Relaxed crystal structures

Ti2OsSi (F-43m), relaxed in PBE:
{"group": "F-43m", "cell": {"a": 6.145}, "sites": [["Ti", "4a", 0, 0, 0], ["Ti", "4c", 0.25, 0.25, 0.25], ["Os", "4b", 0.5, 0.5, 0.5], ["Si", "4d", 0.75, 0.75, 0.75]]}

Os2VSi (Fm-3m), relaxed in PBE:
{"group": "Fm-3m", "cell": {"a": 5.973}, "sites": [["V", "4a", 0, 0, 0], ["Os", "8c", 0.25, 0.25, 0.25], ["Si", "4b", 0.5, 0.5, 0.5]]}

Na2OsC2 (P-3m1), relaxed in PBE:
{"group": "P-3m1", "cell": {"a": 4.635, "c": 5.179}, "sites": [["Os", "1a", 0, 0, 0], ["C", "2c", 0, 0, 0.3729], ["Na", "2d", "1/3", "2/3", 0.2727]]}
